Relaxed structures from a DFT study of Mg on Ru's site at the coherent twin boundary on (10-11) in Ru (P63/mmc)

They can include metastable forms and reference structures, such as a clean host or a free molecule. Learned potentials proposed many of the starting structures, and made any amorphous part.

A guest at one site (MgRu251), relaxed in r2SCAN:
252
Lattice="0 -9.7272 0 9.465 4.8636 0 0 0 37.0777" pbc="T T T"
Ru -0.001 -4.648 0.802
Ru 2.705 -4.648 0.802
Ru 5.408 -4.648 0.802
Ru 8.113 -4.646 0.802
Ru 1.352 0.216 0.802
Ru 4.056 0.217 0.802
Ru 6.761 0.215 0.802
Ru 0 -7.266 1.142
Ru 2.704 -7.266 1.142
Ru 1.352 -2.404 1.143
Ru 4.056 -2.404 1.145
Ru 6.761 -2.402 1.142
Ru 5.408 2.462 1.142
Ru 8.113 2.459 1.145
Ru 1.352 -5.774 2.848
Ru 0 -0.909 2.847
Ru 2.704 -0.909 2.847
Ru 4.057 -5.77 2.852
Ru 6.759 -5.773 2.852
Ru 5.41 -0.909 2.852
Ru 8.112 -0.907 2.852
Ru 1.352 -8.39 3.2
Ru 2.705 -3.531 3.193
Ru 5.409 -3.527 3.196
Ru 8.111 -3.532 3.197
Ru 4.058 1.331 3.197
Ru 6.76 1.336 3.196
Ru 9.464 1.333 3.193
Ru 0 -6.912 4.917
Ru 2.704 -6.912 4.917
Ru 5.409 -6.911 4.917
Ru 1.352 -2.044 4.917
Ru 4.057 -2.038 4.916
Ru 6.761 -2.047 4.917
Ru 8.112 2.826 4.916
Ru 4.044 -4.665 5.247
Ru 6.762 -4.658 5.238
Ru 9.457 -4.666 5.232
Ru 2.712 0.198 5.232
Ru 5.407 0.206 5.238
Ru 8.126 0.199 5.247
Ru 1.352 -4.655 5.251
Ru 1.352 -8.067 6.915
Ru 0.001 -3.162 6.944
Ru 2.703 -3.162 6.944
Ru 5.411 -3.174 6.941
Ru 8.123 -3.165 6.942
Ru 4.046 1.698 6.942
Ru 6.758 1.69 6.941
Ru 5.411 -5.751 7.328
Ru 2.742 -5.731 7.284
Ru 1.352 -0.87 7.349
Ru 4.062 -0.894 7.315
Ru 6.758 -0.888 7.328
Ru 9.427 -0.867 7.284
Ru 8.107 3.969 7.315
Ru 0.018 -9.22 9.217
Mg 1.352 -6.897 9.217
Ru 4.066 -6.946 9.217
Ru 4.051 -4.333 9.217
Ru 6.76 -4.324 9.217
Ru 1.352 -4.249 9.217
Ru 2.723 -2.076 9.217
Ru 5.41 -2.077 9.217
Ru 8.103 -2.082 9.217
Ru 2.686 0.507 9.217
Ru 5.409 0.54 9.217
Ru 8.118 0.531 9.217
Ru 6.759 2.787 9.217
Ru 9.446 2.787 9.217
Ru 5.411 -5.751 11.105
Ru 2.742 -5.731 11.149
Ru 1.352 -0.87 11.084
Ru 4.062 -0.894 11.118
Ru 6.758 -0.888 11.105
Ru 9.427 -0.867 11.149
Ru 8.107 3.969 11.118
Ru 1.352 -8.067 11.518
Ru 0.001 -3.162 11.489
Ru 2.703 -3.162 11.489
Ru 5.411 -3.174 11.493
Ru 8.123 -3.165 11.492
Ru 4.046 1.698 11.492
Ru 6.758 1.69 11.493
Ru 1.352 -4.655 13.183
Ru 4.044 -4.665 13.186
Ru 6.762 -4.658 13.196
Ru 9.457 -4.666 13.202
Ru 2.712 0.198 13.202
Ru 5.407 0.206 13.196
Ru 8.126 0.199 13.186
Ru 0 -6.912 13.517
Ru 2.704 -6.912 13.517
Ru 5.409 -6.911 13.516
Ru 1.352 -2.044 13.517
Ru 4.057 -2.038 13.518
Ru 6.761 -2.047 13.516
Ru 8.112 2.826 13.518
Ru 1.352 -8.39 15.234
Ru 2.705 -3.531 15.241
Ru 5.409 -3.527 15.238
Ru 8.111 -3.532 15.237
Ru 4.058 1.331 15.237
Ru 6.76 1.336 15.238
Ru 9.464 1.333 15.241
Ru 1.352 -5.774 15.585
Ru 4.057 -5.77 15.582
Ru 6.759 -5.773 15.582
Ru 0 -0.909 15.587
Ru 2.704 -0.909 15.587
Ru 5.41 -0.909 15.582
Ru 8.112 -0.907 15.582
Ru 0 -7.266 17.291
Ru 2.704 -7.266 17.291
Ru 1.352 -2.404 17.291
Ru 4.056 -2.404 17.288
Ru 6.761 -2.402 17.292
Ru 5.408 2.462 17.292
Ru 8.113 2.459 17.288
Ru -0.001 -4.648 17.632
Ru 2.705 -4.648 17.632
Ru 5.408 -4.648 17.632
Ru 8.113 -4.646 17.631
Ru 1.352 0.216 17.631
Ru 4.056 0.217 17.631
Ru 6.761 0.215 17.632
Ru 1.352 -6.138 19.344
Ru 4.057 -6.138 19.343
Ru 6.761 -6.137 19.346
Ru 0.001 -1.275 19.346
Ru 2.704 -1.275 19.346
Ru 5.408 -1.274 19.346
Ru 8.112 -1.275 19.343
Ru -0.001 -8.383 19.686
Ru 1.352 -3.519 19.685
Ru 4.057 -3.519 19.685
Ru 6.76 -3.518 19.687
Ru 2.705 1.344 19.686
Ru 5.409 1.346 19.687
Ru 8.113 1.345 19.685
Ru 0.001 -5.013 21.393
Ru 2.704 -5.013 21.393
Ru 5.408 -5.014 21.393
Ru 8.112 -5.014 21.391
Ru 1.352 -0.15 21.393
Ru 4.057 -0.15 21.391
Ru 6.761 -0.15 21.393
Ru 1.352 -7.255 21.739
Ru 4.056 -7.256 21.738
Ru 0 -2.392 21.74
Ru 2.705 -2.392 21.74
Ru 5.409 -2.392 21.739
Ru 8.114 -2.392 21.738
Ru 6.761 2.471 21.739
Ru 0.001 -8.741 23.46
Ru 1.352 -3.879 23.459
Ru 4.057 -3.878 23.459
Ru 6.761 -3.878 23.46
Ru 2.704 0.986 23.46
Ru 5.408 0.985 23.46
Ru 8.113 0.985 23.459
Ru 0 -6.124 23.78
Ru 2.705 -6.124 23.78
Ru 5.409 -6.125 23.78
Ru 1.352 -1.261 23.78
Ru 4.056 -1.261 23.78
Ru 6.761 -1.261 23.78
Ru 8.113 3.603 23.78
Ru 1.352 -7.615 25.479
Ru 4.057 -7.614 25.479
Ru 0 -2.75 25.48
Ru 2.704 -2.75 25.48
Ru 5.408 -2.751 25.479
Ru 8.113 -2.751 25.479
Ru 6.761 2.113 25.479
Ru 1.352 -5.036 25.869
Ru 4.056 -5.036 25.869
Ru 6.761 -5.036 25.869
Ru 0 -0.173 25.87
Ru 2.704 -0.173 25.87
Ru 5.409 -0.173 25.869
Ru 8.113 -0.173 25.869
Ru 1.352 -8.706 27.756
Ru 0 -6.466 27.756
Ru 2.704 -6.466 27.756
Ru 5.408 -6.466 27.756
Ru 0 -3.843 27.756
Ru 2.704 -3.843 27.756
Ru 5.409 -3.842 27.756
Ru 8.113 -3.842 27.756
Ru 1.352 -1.603 27.756
Ru 4.056 -1.602 27.756
Ru 6.761 -1.602 27.756
Ru 4.056 1.022 27.756
Ru 6.76 1.021 27.756
Ru 8.113 3.262 27.756
Ru 1.352 -5.036 29.642
Ru 4.056 -5.036 29.642
Ru 6.761 -5.036 29.642
Ru 0 -0.173 29.641
Ru 2.704 -0.173 29.641
Ru 5.409 -0.173 29.642
Ru 8.113 -0.173 29.642
Ru 1.352 -7.615 30.032
Ru 4.057 -7.614 30.032
Ru 0 -2.75 30.031
Ru 2.704 -2.75 30.031
Ru 5.408 -2.751 30.032
Ru 8.113 -2.751 30.032
Ru 6.761 2.113 30.032
Ru 0 -6.124 31.731
Ru 2.705 -6.124 31.731
Ru 5.409 -6.125 31.731
Ru 1.352 -1.261 31.731
Ru 4.056 -1.261 31.732
Ru 6.761 -1.261 31.731
Ru 8.113 3.603 31.732
Ru 0.001 -8.741 32.051
Ru 1.352 -3.879 32.052
Ru 4.057 -3.878 32.052
Ru 6.761 -3.878 32.052
Ru 2.704 0.986 32.051
Ru 5.408 0.985 32.052
Ru 8.113 0.985 32.052
Ru 1.352 -7.255 33.772
Ru 4.056 -7.256 33.773
Ru 0 -2.392 33.772
Ru 2.705 -2.392 33.772
Ru 5.409 -2.392 33.772
Ru 8.114 -2.392 33.773
Ru 6.761 2.471 33.772
Ru 0.001 -5.013 34.118
Ru 2.704 -5.013 34.118
Ru 5.408 -5.014 34.118
Ru 8.112 -5.014 34.12
Ru 1.352 -0.15 34.119
Ru 4.057 -0.15 34.12
Ru 6.761 -0.15 34.118
Ru -0.001 -8.383 35.825
Ru 1.352 -3.519 35.826
Ru 4.057 -3.519 35.826
Ru 6.76 -3.518 35.825
Ru 2.705 1.344 35.825
Ru 5.409 1.346 35.825
Ru 8.113 1.345 35.826
Ru 1.352 -6.138 36.167
Ru 4.057 -6.138 36.168
Ru 6.761 -6.137 36.165
Ru 0.001 -1.275 36.166
Ru 2.704 -1.275 36.166
Ru 5.408 -1.274 36.165
Ru 8.112 -1.275 36.168

A guest at one site (MgRu251), relaxed in r2SCAN:
252
Lattice="0 -9.7272 0 9.465 4.8636 0 0 0 37.0777" pbc="T T T"
Ru 0 -4.648 0.798
Ru 2.704 -4.647 0.8
Ru 5.408 -4.648 0.798
Ru 8.112 -4.647 0.796
Ru 1.352 0.217 0.797
Ru 4.056 0.217 0.797
Ru 6.761 0.216 0.796
Ru 0 -7.266 1.139
Ru 2.704 -7.264 1.141
Ru 1.353 -2.405 1.138
Ru 4.056 -2.405 1.138
Ru 6.762 -2.404 1.138
Ru 5.409 2.461 1.139
Ru 8.112 2.46 1.138
Ru 1.35 -5.775 2.841
Ru 4.058 -5.775 2.841
Ru 6.761 -5.774 2.846
Ru 5.41 -0.91 2.845
Ru 8.113 -0.91 2.846
Ru 9.464 3.953 2.845
Ru 2.704 -0.9 2.85
Ru 1.35 -8.397 3.189
Ru 2.704 -3.523 3.197
Ru 5.41 -3.533 3.189
Ru 8.113 -3.529 3.193
Ru 4.058 1.33 3.189
Ru 6.761 1.335 3.193
Ru 9.464 1.33 3.189
Ru 0.001 -6.911 4.921
Ru 2.704 -6.899 4.913
Ru 5.407 -6.911 4.921
Ru 1.347 -2.047 4.9
Ru 4.061 -2.047 4.9
Ru 6.759 -2.044 4.908
Ru 8.115 2.819 4.908
Ru 1.35 -4.659 5.229
Ru 4.059 -4.659 5.229
Ru 6.763 -4.659 5.235
Ru 9.462 -4.661 5.229
Ru 2.704 0.204 5.241
Ru 5.412 0.203 5.229
Ru 8.11 0.205 5.235
Ru 1.344 -8.023 6.916
Ru 2.704 -3.164 6.929
Ru 5.411 -3.176 6.938
Ru 8.119 -3.169 6.945
Ru 4.064 1.705 6.916
Ru 6.754 1.695 6.945
Ru 9.462 1.687 6.938
Ru 2.704 -5.757 7.322
Ru 5.41 -5.739 7.329
Ru 1.343 -0.93 7.28
Ru 4.065 -0.93 7.28
Ru 6.757 -0.884 7.323
Ru 9.464 -0.875 7.329
Ru 8.116 3.98 7.323
Ru 1.359 -6.906 9.217
Ru 4.049 -6.906 9.217
Ru 1.339 -4.308 9.217
Ru 4.069 -4.308 9.217
Ru 6.77 -4.303 9.217
Ru 9.421 -4.306 9.217
Ru 0.009 -2.059 9.217
Ru 2.704 -2.114 9.217
Ru 5.399 -2.059 9.217
Ru 8.108 -2.06 9.217
Mg 2.704 0.542 9.217
Ru 5.452 0.558 9.217
Ru 8.104 0.561 9.217
Ru 6.765 2.803 9.217
Ru 2.704 -5.757 11.111
Ru 5.41 -5.739 11.105
Ru 6.757 -0.884 11.11
Ru 9.464 -0.875 11.105
Ru 8.116 3.98 11.11
Ru 1.343 -0.93 11.153
Ru 4.065 -0.93 11.153
Ru 1.344 -8.023 11.518
Ru 2.704 -3.164 11.505
Ru 5.411 -3.176 11.495
Ru 8.119 -3.169 11.488
Ru 4.064 1.705 11.518
Ru 6.754 1.695 11.488
Ru 9.462 1.687 11.495
Ru 1.35 -4.659 13.205
Ru 4.059 -4.659 13.205
Ru 6.763 -4.659 13.198
Ru 9.462 -4.661 13.205
Ru 2.704 0.204 13.193
Ru 5.412 0.203 13.205
Ru 8.11 0.205 13.198
Ru 0.001 -6.911 13.512
Ru 2.704 -6.899 13.52
Ru 5.407 -6.911 13.512
Ru 1.347 -2.047 13.533
Ru 4.061 -2.047 13.533
Ru 6.759 -2.044 13.525
Ru 8.115 2.819 13.525
Ru 1.35 -8.397 15.244
Ru 2.704 -3.523 15.237
Ru 5.41 -3.533 15.244
Ru 8.113 -3.529 15.241
Ru 4.058 1.33 15.244
Ru 6.761 1.335 15.241
Ru 9.464 1.33 15.244
Ru 1.35 -5.775 15.592
Ru 4.058 -5.775 15.592
Ru 6.761 -5.774 15.587
Ru 2.704 -0.9 15.583
Ru 5.41 -0.91 15.589
Ru 8.113 -0.91 15.587
Ru 9.464 3.953 15.589
Ru 0 -7.266 17.294
Ru 2.704 -7.264 17.293
Ru 1.353 -2.405 17.295
Ru 4.056 -2.405 17.295
Ru 6.762 -2.404 17.295
Ru 5.409 2.461 17.294
Ru 8.112 2.46 17.295
Ru 0 -4.648 17.635
Ru 2.704 -4.647 17.634
Ru 5.408 -4.648 17.635
Ru 8.112 -4.647 17.637
Ru 1.352 0.217 17.636
Ru 4.056 0.217 17.636
Ru 6.761 0.216 17.637
Ru 1.352 -6.139 19.349
Ru 4.057 -6.139 19.349
Ru 6.761 -6.137 19.349
Ru 0 -1.275 19.348
Ru 2.704 -1.273 19.347
Ru 5.408 -1.275 19.348
Ru 8.113 -1.274 19.349
Ru -0.001 -8.383 19.687
Ru 1.353 -3.519 19.689
Ru 4.056 -3.519 19.689
Ru 6.761 -3.519 19.69
Ru 2.704 1.344 19.689
Ru 5.409 1.344 19.687
Ru 8.113 1.344 19.69
Ru 0 -5.014 21.395
Ru 2.704 -5.013 21.395
Ru 5.408 -5.014 21.395
Ru 8.113 -5.014 21.395
Ru 1.351 -0.151 21.395
Ru 4.057 -0.151 21.395
Ru 6.761 -0.15 21.395
Ru 1.353 -7.256 21.742
Ru 4.055 -7.256 21.742
Ru 0 -2.392 21.741
Ru 2.704 -2.392 21.741
Ru 5.409 -2.392 21.741
Ru 8.113 -2.393 21.742
Ru 6.761 2.471 21.742
Ru 0 -8.742 23.461
Ru 1.352 -3.878 23.461
Ru 4.056 -3.878 23.461
Ru 6.761 -3.878 23.461
Ru 2.704 0.986 23.462
Ru 5.408 0.985 23.461
Ru 8.113 0.985 23.461
Ru 0 -6.125 23.782
Ru 2.704 -6.125 23.781
Ru 5.409 -6.125 23.782
Ru 1.352 -1.261 23.782
Ru 4.056 -1.261 23.782
Ru 6.761 -1.261 23.782
Ru 8.113 3.602 23.782
Ru 1.352 -7.615 25.48
Ru 4.057 -7.615 25.48
Ru 0 -2.751 25.48
Ru 2.704 -2.751 25.48
Ru 5.408 -2.751 25.48
Ru 8.113 -2.751 25.48
Ru 6.761 2.113 25.48
Ru 1.352 -5.036 25.87
Ru 4.056 -5.036 25.87
Ru 6.761 -5.037 25.87
Ru 0 -0.173 25.87
Ru 2.704 -0.173 25.87
Ru 5.409 -0.173 25.87
Ru 8.113 -0.173 25.87
Ru 1.352 -8.706 27.756
Ru 0 -6.466 27.756
Ru 2.704 -6.466 27.756
Ru 5.408 -6.466 27.756
Ru 0 -3.843 27.756
Ru 2.704 -3.843 27.756
Ru 5.409 -3.843 27.756
Ru 8.113 -3.843 27.756
Ru 1.353 -1.603 27.756
Ru 4.056 -1.603 27.756
Ru 6.761 -1.603 27.756
Ru 4.057 1.021 27.756
Ru 6.76 1.021 27.756
Ru 8.112 3.261 27.756
Ru 1.352 -5.036 29.641
Ru 4.056 -5.036 29.641
Ru 6.761 -5.037 29.641
Ru 0 -0.173 29.641
Ru 2.704 -0.173 29.641
Ru 5.409 -0.173 29.641
Ru 8.113 -0.173 29.641
Ru 1.352 -7.615 30.031
Ru 4.057 -7.615 30.031
Ru 0 -2.751 30.031
Ru 2.704 -2.751 30.031
Ru 5.408 -2.751 30.031
Ru 8.113 -2.751 30.031
Ru 6.761 2.113 30.031
Ru 0 -6.125 31.73
Ru 2.704 -6.125 31.73
Ru 5.409 -6.125 31.73
Ru 1.352 -1.261 31.729
Ru 4.056 -1.261 31.729
Ru 6.761 -1.261 31.729
Ru 8.113 3.602 31.729
Ru 6.761 -3.878 32.05
Ru 2.704 0.986 32.05
Ru 8.113 0.985 32.05
Ru 0 -8.742 32.05
Ru 1.352 -3.878 32.05
Ru 4.056 -3.878 32.05
Ru 5.408 0.985 32.05
Ru 1.353 -7.256 33.769
Ru 4.055 -7.256 33.769
Ru 0 -2.392 33.77
Ru 2.704 -2.392 33.77
Ru 5.409 -2.392 33.77
Ru 8.113 -2.393 33.769
Ru 6.761 2.471 33.769
Ru 0 -5.014 34.116
Ru 2.704 -5.013 34.116
Ru 5.408 -5.014 34.116
Ru 8.113 -5.014 34.116
Ru 1.351 -0.151 34.116
Ru 4.057 -0.151 34.116
Ru 6.761 -0.15 34.116
Ru -0.001 -8.383 35.824
Ru 1.353 -3.519 35.822
Ru 4.056 -3.519 35.822
Ru 6.761 -3.519 35.821
Ru 2.704 1.344 35.822
Ru 5.409 1.344 35.824
Ru 8.113 1.344 35.821
Ru 1.352 -6.139 36.163
Ru 4.057 -6.139 36.163
Ru 6.761 -6.137 36.163
Ru 0 -1.275 36.163
Ru 2.704 -1.273 36.164
Ru 5.408 -1.275 36.163
Ru 8.113 -1.274 36.163

A guest at one site (MgRu251), relaxed in r2SCAN:
252
Lattice="0 -9.7272 0 9.465 4.8636 0 0 0 37.0777" pbc="T T T"
Ru -0.001 -4.648 0.801
Ru 2.704 -4.65 0.799
Ru 5.409 -4.648 0.801
Ru 8.112 -4.65 0.802
Ru 1.353 0.213 0.797
Ru 4.056 0.213 0.797
Ru 6.762 0.214 0.802
Ru 2.704 -7.263 1.143
Ru 1.351 -2.407 1.137
Ru 4.058 -2.407 1.137
Ru 6.76 -2.403 1.141
Ru 9.462 -2.405 1.141
Ru 5.411 2.458 1.141
Ru 8.114 2.461 1.141
Ru 1.351 -5.781 2.842
Ru 4.058 -5.781 2.842
Ru 6.763 -5.772 2.848
Ru 2.704 -0.907 2.847
Ru 8.111 -0.909 2.848
Ru 5.41 -0.904 2.851
Ru 9.464 3.96 2.851
Ru 1.345 -8.402 3.189
Ru 0.009 -3.536 3.198
Ru 2.704 -3.524 3.204
Ru 5.399 -3.536 3.198
Ru 8.116 -3.526 3.196
Ru 4.064 1.326 3.189
Ru 6.758 1.337 3.196
Ru 0.006 -6.907 4.928
Ru 2.704 -6.938 4.891
Ru 5.403 -6.907 4.928
Ru 1.35 -2.039 4.918
Ru 4.059 -2.039 4.918
Ru 6.761 -2.045 4.916
Ru 8.112 2.818 4.916
Ru 1.331 -4.651 5.211
Ru 4.078 -4.651 5.211
Ru 6.758 -4.662 5.237
Ru 9.461 -4.664 5.234
Ru 2.704 0.214 5.247
Ru 5.413 0.199 5.234
Ru 8.116 0.201 5.237
Ru 1.346 -8.057 6.93
Ru 0.008 -3.179 6.94
Ru 5.401 -3.179 6.94
Ru 8.105 -3.171 6.941
Ru 2.704 -3.079 6.944
Ru 4.062 1.67 6.93
Ru 6.768 1.693 6.941
Mg 2.704 -5.667 7.306
Ru 5.447 -5.745 7.329
Ru 1.342 -0.877 7.334
Ru 4.067 -0.877 7.334
Ru 6.769 -0.884 7.33
Ru 9.427 -0.882 7.329
Ru 8.104 3.979 7.33
Ru 0.002 -9.184 9.219
Ru 1.369 -6.947 9.215
Ru 4.039 -6.947 9.215
Ru 6.754 -4.321 9.227
Ru 2.704 -2.072 9.225
Ru 5.421 -2.064 9.219
Ru 8.112 -2.084 9.221
Ru 5.407 0.543 9.219
Ru 8.119 0.543 9.227
Ru 2.704 0.555 9.238
Ru 6.762 2.78 9.221
Ru 9.453 2.8 9.219
Ru 1.34 -4.279 9.298
Ru 4.069 -4.279 9.298
Ru 0.002 -5.758 11.108
Ru 5.406 -5.758 11.108
Ru 2.704 -5.738 11.093
Ru 1.346 -0.887 11.108
Ru 4.063 -0.887 11.108
Ru 6.757 -0.887 11.113
Ru 8.116 3.977 11.113
Ru 1.351 -8.038 11.493
Ru 0.001 -3.18 11.486
Ru 2.704 -3.168 11.496
Ru 5.407 -3.18 11.486
Ru 8.114 -3.168 11.501
Ru 4.058 1.69 11.493
Ru 6.759 1.695 11.501
Ru 1.351 -4.664 13.2
Ru 4.058 -4.664 13.2
Ru 6.758 -4.66 13.196
Ru 9.463 -4.663 13.198
Ru 2.704 0.214 13.188
Ru 5.41 0.2 13.198
Ru 8.116 0.203 13.196
Ru 0 -6.91 13.517
Ru 2.704 -6.905 13.513
Ru 5.409 -6.91 13.517
Ru 1.351 -2.043 13.522
Ru 4.058 -2.043 13.522
Ru 6.761 -2.043 13.52
Ru 8.113 2.821 13.52
Ru 1.352 -8.393 15.237
Ru 0.001 -3.53 15.238
Ru 2.704 -3.529 15.237
Ru 5.408 -3.53 15.238
Ru 8.112 -3.531 15.238
Ru 4.057 1.334 15.237
Ru 6.761 1.332 15.238
Ru 1.353 -5.773 15.586
Ru 4.056 -5.773 15.586
Ru 6.76 -5.772 15.585
Ru 0.001 -0.909 15.583
Ru 2.704 -0.908 15.58
Ru 5.408 -0.909 15.583
Ru 8.114 -0.909 15.585
Ru 0.001 -7.268 17.291
Ru 2.704 -7.266 17.29
Ru 1.352 -2.404 17.29
Ru 4.056 -2.404 17.29
Ru 6.761 -2.403 17.291
Ru 5.408 2.459 17.291
Ru 8.113 2.461 17.291
Ru -0.001 -4.648 17.631
Ru 2.704 -4.649 17.632
Ru 5.409 -4.648 17.631
Ru 8.113 -4.648 17.632
Ru 1.353 0.215 17.632
Ru 4.056 0.215 17.632
Ru 6.761 0.215 17.632
Ru 1.352 -6.139 19.345
Ru 4.057 -6.139 19.345
Ru 6.761 -6.138 19.345
Ru 0 -1.275 19.344
Ru 2.704 -1.274 19.345
Ru 5.408 -1.275 19.344
Ru 8.113 -1.275 19.345
Ru 0 -8.383 19.685
Ru 1.353 -3.519 19.686
Ru 4.056 -3.519 19.686
Ru 6.76 -3.519 19.686
Ru 2.704 1.344 19.685
Ru 5.409 1.344 19.685
Ru 8.113 1.344 19.686
Ru 0 -5.014 21.392
Ru 2.704 -5.014 21.393
Ru 5.408 -5.014 21.392
Ru 8.113 -5.014 21.392
Ru 1.352 -0.151 21.392
Ru 4.056 -0.151 21.392
Ru 6.761 -0.151 21.392
Ru 1.352 -7.256 21.739
Ru 4.056 -7.256 21.739
Ru 0 -2.393 21.738
Ru 2.704 -2.393 21.738
Ru 5.409 -2.393 21.738
Ru 8.113 -2.393 21.739
Ru 6.76 2.471 21.739
Ru 0 -8.742 23.459
Ru 1.352 -3.878 23.459
Ru 4.056 -3.878 23.459
Ru 6.761 -3.879 23.459
Ru 2.704 0.985 23.459
Ru 5.408 0.985 23.459
Ru 8.112 0.985 23.459
Ru 0 -6.125 23.779
Ru 2.704 -6.125 23.779
Ru 5.409 -6.125 23.779
Ru 1.352 -1.261 23.78
Ru 4.056 -1.261 23.78
Ru 6.76 -1.261 23.779
Ru 8.113 3.602 23.779
Ru 1.352 -7.615 25.478
Ru 4.056 -7.615 25.478
Ru 0 -2.752 25.478
Ru 2.704 -2.752 25.478
Ru 5.408 -2.752 25.478
Ru 8.113 -2.751 25.478
Ru 6.761 2.112 25.478
Ru 1.352 -5.037 25.868
Ru 4.056 -5.037 25.868
Ru 6.76 -5.037 25.868
Ru 0 -0.174 25.869
Ru 2.704 -0.174 25.868
Ru 5.409 -0.174 25.869
Ru 8.113 -0.173 25.868
Ru 1.352 -8.707 27.754
Ru 0 -6.467 27.754
Ru 2.704 -6.467 27.755
Ru 5.408 -6.467 27.754
Ru 0 -3.843 27.754
Ru 2.704 -3.843 27.755
Ru 5.408 -3.843 27.754
Ru 8.113 -3.843 27.755
Ru 1.352 -1.603 27.754
Ru 4.057 -1.603 27.754
Ru 6.761 -1.603 27.754
Ru 4.057 1.02 27.754
Ru 6.761 1.021 27.755
Ru 8.113 3.261 27.754
Ru 1.352 -5.037 29.64
Ru 4.056 -5.037 29.64
Ru 6.761 -5.037 29.64
Ru 0 -0.174 29.641
Ru 2.704 -0.174 29.64
Ru 5.409 -0.174 29.641
Ru 8.113 -0.174 29.64
Ru 1.352 -7.615 30.03
Ru 4.056 -7.615 30.03
Ru 0 -2.752 30.031
Ru 2.704 -2.753 30.032
Ru 5.409 -2.752 30.031
Ru 8.113 -2.752 30.031
Ru 6.761 2.111 30.031
Ru 0 -6.126 31.73
Ru 2.704 -6.126 31.73
Ru 5.408 -6.126 31.73
Ru 1.352 -1.262 31.729
Ru 4.057 -1.262 31.729
Ru 6.761 -1.262 31.729
Ru 8.113 3.601 31.729
Ru 1.353 -3.879 32.05
Ru 4.056 -3.879 32.05
Ru 6.761 -3.879 32.05
Ru 2.704 0.984 32.05
Ru 8.113 0.984 32.05
Ru 0 -8.743 32.051
Ru 5.409 0.985 32.051
Ru 1.352 -7.258 33.77
Ru 4.057 -7.258 33.77
Ru 0 -2.393 33.771
Ru 2.704 -2.393 33.77
Ru 5.409 -2.393 33.771
Ru 8.113 -2.393 33.77
Ru 6.761 2.47 33.77
Ru 2.704 -5.014 34.117
Ru 5.41 -5.015 34.118
Ru 8.113 -5.015 34.116
Ru 1.352 -0.152 34.116
Ru 4.056 -0.152 34.116
Ru 6.761 -0.151 34.116
Ru 9.464 -0.152 34.118
Ru 0 -8.383 35.824
Ru 1.352 -3.521 35.823
Ru 4.057 -3.521 35.823
Ru 6.761 -3.52 35.823
Ru 2.704 1.343 35.824
Ru 5.409 1.344 35.824
Ru 8.112 1.343 35.823
Ru 1.352 -6.14 36.165
Ru 4.056 -6.14 36.165
Ru 6.761 -6.138 36.163
Ru 0 -1.277 36.167
Ru 2.704 -1.277 36.164
Ru 5.408 -1.277 36.167
Ru 8.113 -1.275 36.163
